Relaxed crystal structures

W2FePd (P4/mmm), relaxed in r2SCAN:
{"group": "P4/mmm", "cell": {"a": 2.717, "c": 7.736}, "sites": [["W", "2g", 0, 0, 0.2305], ["Fe", "1c", 0.5, 0.5, 0], ["Pd", "1d", 0.5, 0.5, 0.5]]}

W2FePd (P4/nmm), relaxed in r2SCAN:
{"group": "P4/nmm", "origin": 2, "cell": {"a": 3.148, "c": 12.066}, "sites": [["W", "2c", 0.25, 0.25, 0.0676], ["W", "2c", 0.25, 0.25, 0.8082], ["Pd", "2c", 0.25, 0.25, 0.3262], ["Fe", "2c", 0.25, 0.25, 0.5493]]}

W2FePd (Cmme), relaxed in r2SCAN:
{"group": "Cmme", "cell": {"a": 3.232, "b": 4.337, "c": 16.916}, "sites": [["W", "4g", 0, 0.25, 0.0668], ["W", "4g", 0, 0.25, 0.8015], ["Pd", "4g", 0, 0.25, 0.3267], ["Fe", "4g", 0, 0.25, 0.5531]]}

W2FePd (Pmm2), relaxed in r2SCAN:
{"group": "Pmm2", "cell": {"a": 2.644, "b": 4.49, "c": 4.895}, "sites": [["W", "1a", 0, 0, 0.333], ["W", "1b", 0, 0.5, 0.6571], ["Fe", "1c", 0.5, 0, 0.831], ["Pd", "1d", 0.5, 0.5, 0.1474]]}

W2FePd (P-1), relaxed in r2SCAN:
{"group": "P-1", "cell": {"a": 2.734, "b": 4.51, "c": 96.197, "alpha": 88.67, "beta": 89.65, "gamma": 90}, "sites": [["W", "2i", 0.1654, 0.2467, 0.0067], ["W", "2i", 0.4962, 0.74, 0.0202], ["W", "2i", 0.8267, 0.2333, 0.0336], ["W", "2i", 0.1572, 0.7266, 0.047], ["W", "2i", 0.4879, 0.2199, 0.0605], ["W", "2i", 0.8188, 0.7132, 0.0739], ["W", "2i", 0.1493, 0.2066, 0.0874], ["W", "2i", 0.4796, 0.6999, 0.1008], ["W", "2i", 0.8104, 0.1931, 0.1142], ["W", "2i", 0.1413, 0.6865, 0.1277], ["W", "2i", 0.4727, 0.1798, 0.1411], ["W", "2i", 0.8029, 0.6732, 0.1545], ["W", "2i", 0.1337, 0.1665, 0.168], ["W", "2i", 0.4637, 0.6599, 0.1814], ["W", "2i", 0.7961, 0.1534, 0.1949], ["W", "2i", 0.1245, 0.6467, 0.2083], ["W", "2i", 0.4555, 0.1402, 0.2219], ["W", "2i", 0.7859, 0.6335, 0.235], ["W", "2i", 0.1115, 0.1278, 0.2489], ["W", "2i", 0.4696, 0.6201, 0.261], ["Pd", "2i", 0.5553, 0.1052, 0.2776], ["Fe", "2i", 0.048, 0.5972, 0.2845], ["Pd", "2i", 0.5413, 0.4854, 0.3069], ["Fe", "2i", 0.0426, -0.0045, 0.3016], ["Pd", "2i", 0.5375, 0.9731, 0.326], ["Fe", "2i", 0.0365, 0.4755, 0.3299], ["Pd", "2i", 0.5318, 0.284, 0.3512], ["Fe", "2i", 0.0321, 0.794, 0.3501], ["Pd", "2i", 0.5271, 0.6405, 0.3736], ["Fe", "2i", 0.0269, 0.14, 0.3741], ["Pd", "2i", 0.5221, 0.9786, 0.3966], ["Fe", "2i", 0.0221, 0.4794, 0.397], ["Pd", "2i", 0.5172, 0.2983, 0.4201], ["Fe", "2i", 0.0173, 0.7978, 0.4191], ["Pd", "2i", 0.5124, 0.6631, 0.4423], ["Fe", "2i", 0.0122, 0.1636, 0.4431], ["Pd", "2i", 0.5074, 0.9925, 0.4655], ["Fe", "2i", 0.0074, 0.4926, 0.4657], ["Pd", "2i", 0.5024, 0.3174, 0.4889], ["Fe", "2i", 0.0026, 0.8167, 0.488]]}

W2FePd (P-1), relaxed in r2SCAN:
{"group": "P-1", "cell": {"a": 2.739, "b": 4.464, "c": 58.221, "alpha": 87.83, "beta": 89.96, "gamma": 90}, "sites": [["W", "2i", 0.0004, 0.2664, 0.4665], ["W", "2i", 0, 0.7993, 0.3997], ["W", "2i", 0.0027, 0.3322, 0.3328], ["W", "2i", -0.002, 0.8652, 0.266], ["W", "2i", 0.317, 0.6238, 0.756], ["W", "2i", 0.3322, 0.1568, 0.6895], ["W", "2i", 0.3317, 0.6898, 0.6226], ["W", "2i", 0.3335, 0.2226, 0.5557], ["W", "2i", 0.3335, 0.7555, 0.4888], ["W", "2i", 0.3334, 0.2883, 0.422], ["W", "2i", 0.3346, 0.8212, 0.355], ["W", "2i", 0.3404, 0.3542, 0.2882], ["Fe", "2i", 0.2506, 0.1737, 0.9677], ["Fe", "2i", 0.2501, 0.7402, 0.9979], ["Fe", "2i", 0.251, 0.0609, 0.8909], ["Fe", "2i", 0.2517, 0.6785, 0.9207], ["Fe", "2i", 0.2595, 0.5787, 0.8405], ["Fe", "2i", 0.3044, 0.8857, 0.2249], ["Pd", "2i", 0.2311, 0.3974, 0.2013], ["Pd", "2i", 0.248, 0.4407, 0.1173], ["Pd", "2i", 0.2482, 0.9286, 0.1463], ["Pd", "2i", 0.2488, 0.8168, 0.0718], ["Pd", "2i", 0.2491, 0.3304, 0.0404], ["Pd", "2i", 0.2492, 0.0956, 0.8132]]}
